Relaxed point defects in TlInTe2 (I4/mcm)

Each is one defect in a periodic cell, named by the atoms that it adds and removes. Nearby atoms may have rearranged, and its site needn't be the most stable one. Unless it was free, the lattice is the bulk crystal's, which may come from another functional.

One In vacancy (In15Te32Tl16, net moment 0.5 μB), relaxed in r2SCAN+rVV10:
63
Lattice="8.5245 -8.5245 7.2204 17.049 0 14.4409 -17.049 17.049 0" pbc="T T T"
Tl -4.025 4.177 1.75
Tl -0.116 0.209 1.781
Tl -8.438 8.501 1.846
Tl -12.833 12.875 1.829
Te 2.687 -1.487 3.577
Te -5.744 6.951 3.583
Te -6.988 11.251 3.678
Te -10.068 14.33 3.679
In 4.28 -0.018 5.388
Tl -8.598 8.612 5.426
In -4.288 8.551 5.398
In 0.087 4.175 5.633
In -8.529 12.791 5.587
Te 6.895 -5.888 7.122
Te -6.898 14.416 7.122
Te 5.821 -1.559 7.179
Te 2.729 1.534 7.188
Te -2.734 6.997 7.197
Te -5.836 10.098 7.197
Te -1.542 2.7 7.309
Te 1.562 5.804 7.309
Tl 8.609 -0.237 8.97
In 4.285 -0.022 8.985
In -4.29 8.552 8.988
Tl -0.088 8.57 9.049
Tl -4.471 12.903 9.001
Tl 4.286 4.175 9.066
In -0.007 4.269 9.136
Te 9.336 -5.073 10.251
Te 7.356 -3.093 10.594
Te 11.297 -1.494 10.846
Te 5.836 1.481 10.803
Te 2.695 6.959 10.787
Te -2.775 10.099 10.798
Tl 12.894 -4.21 12.637
Tl 8.564 -0.006 12.61
In 12.847 0.056 12.628
In 8.524 4.247 12.606
Tl 4.175 4.335 12.646
Tl 0.072 8.457 12.624
In 4.206 8.464 12.628
In 0.016 12.788 12.606
Te 15.519 -5.808 14.404
Te 14.339 -1.542 14.426
Te 11.243 1.549 14.419
Te 6.966 2.732 14.415
Te 10.071 5.792 14.404
Te 5.805 6.972 14.426
Te 2.713 10.068 14.419
Te 1.53 14.345 14.415
In 17.048 -4.26 16.213
In 12.753 -0.027 16.222
In 8.522 4.264 16.213
In 4.289 8.559 16.222
Te 18.574 -5.818 18.014
Te 15.515 -2.72 18.027
Te 10.081 2.737 18.014
Te 6.982 5.796 18.027
Te 5.828 10.091 18.007
Te 14.281 1.489 18.066
Tl 21.378 -4.334 19.845
Tl 12.793 4.223 19.83
Tl 16.997 -0.107 19.857
